Relaxed surfaces of Ba7Ti4O15 (I4/mmm)

Miller indices refer to the conventional cell with roughly a = 4.0 Å, c = 48.5 Å. A slab's termination, or an adsorbate's site, needn't be the most stable one. Unless it was free, the lattice is the bulk crystal's, which may come from another functional.

A (001) slab (7 Ba, 15 O and 4 Ti atoms), relaxed in r2SCAN+rVV10 with the first 15 atoms held:
26
Lattice="3.9773 0 0 0 3.9773 0 0 0 37.1417" pbc="T T F"
Ti 0 0 13.859
O 1.989 0 13.862
O 0 1.989 13.862
O 0 0 15.857
Ba 1.989 1.989 15.857
Ti 0 0 17.855
O 1.989 0 17.853
O 0 1.989 17.853
O 0 0 19.841
Ba 1.989 1.989 19.829
Ti 0 0 21.873
O 1.989 0 21.861
O 0 1.989 21.861
O 0 0 23.814
Ba 1.989 1.989 23.763
O 0 0 7.924
Ba 1.989 1.989 7.966
Ti 0 0 9.825
O 1.989 0 9.842
O 0 1.989 9.842
O 0 0 11.877
Ba 1.989 1.989 11.894
Ba 0 0 26.554
O 1.989 1.989 26.651
O 0 0 29.093
Ba 1.989 1.989 29.233

A (112) slab (28 Ba, 60 O and 16 Ti atoms), relaxed in r2SCAN+rVV10 with the first 44 atoms held:
104
Lattice="5.6247 0 0 0 24.2292 0 0 0 28.367" pbc="T T F"
O 2.812 15.346 11.863
Ba 0 15.398 11.869
O 1.406 5.147 12.087
O 4.219 5.147 12.087
Ti 2.812 17.275 12.089
Ba 0 19.305 12.326
O 2.812 19.293 12.324
Ti 2.812 21.265 12.555
Ba 0 23.25 12.787
O 2.812 23.25 12.787
Ti 2.812 1.005 13.019
Ba 0 2.966 13.248
O 2.812 2.978 13.249
Ti 2.812 4.996 13.485
O 1.406 17.124 13.487
O 4.219 17.124 13.487
Ba 0 6.873 13.704
O 2.812 6.924 13.71
Ba 2.812 9.629 14.027
O 0 9.659 14.03
O 1.406 21.104 13.952
O 4.219 21.104 13.952
Ba 0 12.315 14.34
O 2.812 12.285 14.337
O 1.406 0.84 14.415
O 4.219 0.84 14.415
O 0 15.02 14.657
Ba 2.812 15.071 14.663
O 1.406 4.82 14.88
O 4.219 4.82 14.88
Ti 0 16.948 14.882
O 0 18.966 15.118
Ba 2.812 18.978 15.119
Ti 0 20.939 15.348
O 0 22.923 15.58
Ba 2.812 22.923 15.58
Ti 0 0.679 15.812
Ba 2.812 2.639 16.041
O 0 2.651 16.043
Ti 0 4.669 16.278
O 1.406 16.797 16.28
O 4.219 16.797 16.28
Ba 2.812 6.547 16.498
O 0 6.598 16.504
O 3.95 17.736 8.175
O 1.432 21.772 8.575
O 0.219 15.929 9.006
O 4.15 1.486 9.051
Ba 2.741 15.755 9.056
Ti 5.332 17.672 9.297
O 4.107 5.5 9.489
O 5.594 19.649 9.487
Ba 2.776 19.679 9.455
Ti 0.218 21.623 9.811
Ba 2.807 23.609 9.895
O 5.611 23.603 9.991
Ti 5.39 1.348 10.262
O 0.126 3.33 10.377
Ba 2.778 3.337 10.368
O 1.588 17.536 10.643
Ti 5.382 5.318 10.691
O 4.305 17.413 10.801
O 0.122 7.209 10.886
Ba 2.773 7.26 10.877
O 4.065 21.463 11.047
O 1.332 21.428 11.245
Ba 5.601 9.931 11.318
O 1.556 1.152 11.524
O 2.904 9.964 11.48
O 4.287 1.205 11.705
Ba 2.801 12.563 11.724
O 0.034 12.503 11.835
O 4.147 20.782 16.651
Ba 5.612 9.329 16.776
O 2.799 9.255 16.87
O 1.25 20.762 16.86
O 1.476 0.556 17.136
O 4.369 0.456 17.291
Ba 2.807 12.051 17.3
O 0.044 12.02 17.401
Ba 5.566 14.73 17.486
O 2.932 14.787 17.512
O 1.49 4.475 17.588
O 4.384 4.45 17.717
Ti 2.542 16.644 17.697
O 2.799 18.636 17.961
Ba 5.603 18.625 17.992
Ti 3.047 20.622 18.101
O 2.81 22.592 18.376
Ba 0.007 22.584 18.472
Ti 2.592 0.35 18.566
O 2.959 2.3 18.899
Ba 5.605 2.302 18.921
O 1.253 16.473 18.895
Ti 2.583 4.291 19.052
O 2.995 6.119 19.321
Ba 5.609 6.256 19.328
O 4.28 20.484 19.321
O 0.076 8.986 19.355
Ba 2.796 8.86 19.501
O 3.073 11.273 19.644
O 1.368 0.2 19.789
Ba 5.58 11.425 19.923
O 1.286 4.191 20.233

A (110) slab (28 Ba, 60 O and 16 Ti atoms), relaxed in r2SCAN+rVV10 with the first 44 atoms held:
104
Lattice="5.6247 0 0 -2.8124 24.0654 0 0 0 27.0494" pbc="T T F"
Ba 0 0 12.119
O 2.812 0 12.119
Ti 2.812 1.998 12.119
Ba 0 3.972 12.119
O 2.812 3.984 12.119
Ti 2.812 6.016 12.119
Ba 0 7.906 12.119
O 2.812 7.957 12.119
O 0 10.711 12.119
Ba 2.812 10.681 12.119
Ba 0 13.385 12.119
O 2.812 13.355 12.119
O 0 16.108 12.119
Ba 2.812 16.16 12.119
Ti 0 18.049 12.119
O 0 20.082 12.119
Ba 2.812 20.093 12.119
Ti 0 22.067 12.119
O 1.406 1.996 13.525
O 4.219 1.996 13.525
O 1.406 6.003 13.525
O 4.219 6.003 13.525
O -1.406 18.062 13.525
O 1.406 18.062 13.525
O -1.406 22.07 13.525
O 1.406 22.07 13.525
O 0 0 14.931
Ba 2.812 0 14.931
Ti 0 1.998 14.931
O 0 3.984 14.931
Ba 2.812 3.972 14.931
Ti 0 6.016 14.931
Ba 2.812 7.906 14.931
O 0 7.957 14.931
Ba 0 10.681 14.931
O 2.812 10.711 14.931
O 0 13.355 14.931
Ba 2.812 13.385 14.931
O 2.812 16.108 14.931
Ba 0 16.16 14.931
Ti 2.812 18.049 14.931
Ba 0 20.093 14.931
O 2.812 20.082 14.931
Ti 2.812 22.067 14.931
O -1.418 22.028 8.049
O 1.418 22.028 8.049
O 1.394 6.199 8.108
O 4.231 6.199 8.108
O 2.812 19.333 8.504
O 0 3.39 8.605
O 2.812 16.166 8.919
O 0 0.179 9.01
Ba 2.812 4.312 8.999
Ba 0 20.243 9.047
Ti 2.812 22.312 9.044
Ba 0 23.9 9.117
Ti 0 6.389 9.153
Ba 2.812 7.994 9.179
Ba 0 16.009 9.211
Ba 0 10.73 9.404
Ba 2.812 13.356 9.384
O 0 8.255 9.503
O 2.812 10.926 9.537
O 0 13.589 9.54
Ti 2.812 17.93 9.493
Ti 0 1.955 9.556
O -1.352 18.021 10.611
O 1.352 18.021 10.611
O 1.459 2.011 10.654
O 4.166 2.011 10.654
O 1.404 5.949 10.802
O 4.221 5.949 10.802
O -1.402 22.061 10.753
O 1.402 22.061 10.753
O -1.404 18.116 16.248
O 1.404 18.116 16.248
O 1.402 2.004 16.296
O 4.223 2.004 16.296
O 1.352 6.044 16.438
O 4.273 6.044 16.438
O -1.459 22.054 16.395
O 1.459 22.054 16.395
O 0 10.477 17.509
O 2.812 13.14 17.513
O 0 15.81 17.547
Ti 0 22.11 17.494
Ti 2.812 6.135 17.556
Ba 0 13.335 17.645
Ba 2.812 10.709 17.665
Ba 0 8.057 17.838
Ba 0 0.165 17.932
Ba 2.812 16.071 17.87
Ti 0 17.677 17.897
Ti 2.812 1.753 18.006
Ba 0 3.823 18.002
O 0 23.886 18.04
O 2.812 7.899 18.131
Ba 2.812 19.753 18.051
O 0 20.676 18.445
O 2.812 4.733 18.545
O -1.394 17.866 18.942
O 1.394 17.866 18.942
O 1.418 2.037 19.001
O 4.207 2.037 19.001

A (118) slab (35 Ba, 75 O and 20 Ti atoms), relaxed in r2SCAN+rVV10 with the first 48 atoms held:
130
Lattice="5.6247 0 0 2.8124 26.5649 0 0 0 28.5498" pbc="T T F"
O 4.219 21.78 12.156
O 7.031 21.78 12.156
Ba 2.812 12.125 12.3
O 5.625 12.098 12.287
O 2.812 6.018 12.549
Ba 5.625 5.971 12.527
Ba 2.812 19.394 12.593
O 5.625 19.383 12.588
Ti 2.812 25.993 12.573
O 1.406 3.652 12.995
O 4.219 3.652 12.995
O 4.219 16.958 13.007
O 7.031 16.958 13.007
Ba 2.812 1.216 13.409
O 5.625 1.227 13.414
Ti 5.625 21.182 13.429
O 2.812 14.593 13.453
Ba 5.625 14.639 13.475
Ba 2.812 8.485 13.702
O 5.625 8.512 13.715
O 4.219 25.395 13.846
O 7.031 25.395 13.846
Ti 5.625 3.068 14.275
Ti 2.812 16.351 14.275
Ba 2.812 22.992 14.275
O 5.625 22.992 14.275
O 4.219 20.589 14.704
O 7.031 20.589 14.704
O 2.812 10.907 14.835
Ba 5.625 10.934 14.847
Ba 2.812 4.78 15.075
O 5.625 4.827 15.097
O 2.812 18.192 15.136
Ba 5.625 18.203 15.141
Ti 5.625 24.802 15.121
O 1.406 2.461 15.543
O 4.219 2.461 15.543
O 4.219 15.767 15.554
O 7.031 15.767 15.554
O 2.812 0.036 15.962
Ba 5.625 0.025 15.957
Ba 2.812 13.448 16.023
O 5.625 13.402 16.001
Ti 2.812 19.991 15.976
O 2.812 7.321 16.263
Ba 5.625 7.294 16.25
O 4.219 24.204 16.394
O 7.031 24.204 16.394
O 5.308 4.376 8.012
Ba 2.953 3.576 8.115
O 1.927 6.049 8.093
O 6.767 19.27 8.147
O 3.013 17.244 8.335
Ba 5.548 17.053 8.372
Ti 5.646 23.553 8.597
Ba 2.866 10.95 8.714
O 1.481 1.23 8.863
O 4.183 1.209 8.875
O 5.637 25.253 8.873
Ti 6.092 5.601 9.024
O 5.361 11.043 8.986
Ba 2.827 25.73 9.148
Ti 2.514 18.775 9.2
O 4.239 22.927 9.432
O 7.038 22.933 9.457
O 5.6 7.223 9.901
O 2.763 13.181 9.933
Ba 5.631 13.219 9.923
Ti 2.82 0.82 9.95
Ba 3.019 7.181 9.996
O 2.864 20.585 10.025
Ba 5.584 20.521 10.109
O 1.414 4.765 10.438
O 4.349 18.222 10.436
O 4.136 4.811 10.488
O 7.085 18.106 10.528
Ba 5.636 2.513 10.754
O 5.61 15.819 10.825
Ba 2.798 15.783 10.864
O 2.822 2.386 10.953
O 2.786 9.761 11.003
Ti 2.81 22.315 10.957
Ba 5.671 9.599 11.053
O 4.19 26.426 11.319
O 7.067 26.417 11.322
Ti 2.87 4.293 11.683
Ti 5.557 17.498 11.747
O 2.821 24.048 11.651
Ba 5.625 24.261 11.804
Ba 5.624 21.723 16.746
Ti 2.88 1.922 16.803
Ti 5.567 15.126 16.867
O 2.804 21.936 16.899
O 4.182 19.567 17.228
O 7.06 19.558 17.231
O 5.651 9.658 17.547
Ba 2.766 9.821 17.497
O 5.615 17.034 17.597
Ti 2.815 23.669 17.592
O 2.827 3.6 17.725
Ba 5.639 3.636 17.686
Ba 2.801 16.906 17.796
O 1.352 1.314 18.022
O 4.088 1.197 18.114
O 4.301 14.608 18.061
O 7.024 14.654 18.112
Ba 5.665 25.463 18.44
O 2.76 25.399 18.525
Ba 2.806 6.2 18.627
O 5.674 6.238 18.617
O 2.837 12.196 18.648
Ba 5.418 12.239 18.553
Ti 5.617 18.599 18.6
O 4.212 23.051 19.092
O 7.01 23.057 19.118
Ti 0.299 0.644 19.349
Ba 2.797 20.254 19.402
Ti 2.345 13.818 19.526
O 3.076 8.376 19.563
O 4.254 18.21 19.674
O 6.956 18.19 19.687
O 5.613 20.731 19.677
Ba 5.571 8.469 19.835
Ti 5.604 22.431 19.953
O 5.424 2.175 20.215
Ba 2.889 2.366 20.178
O 1.67 0.149 20.403
Ba 5.484 15.843 20.435
O 6.51 13.37 20.457
O 3.13 15.044 20.537
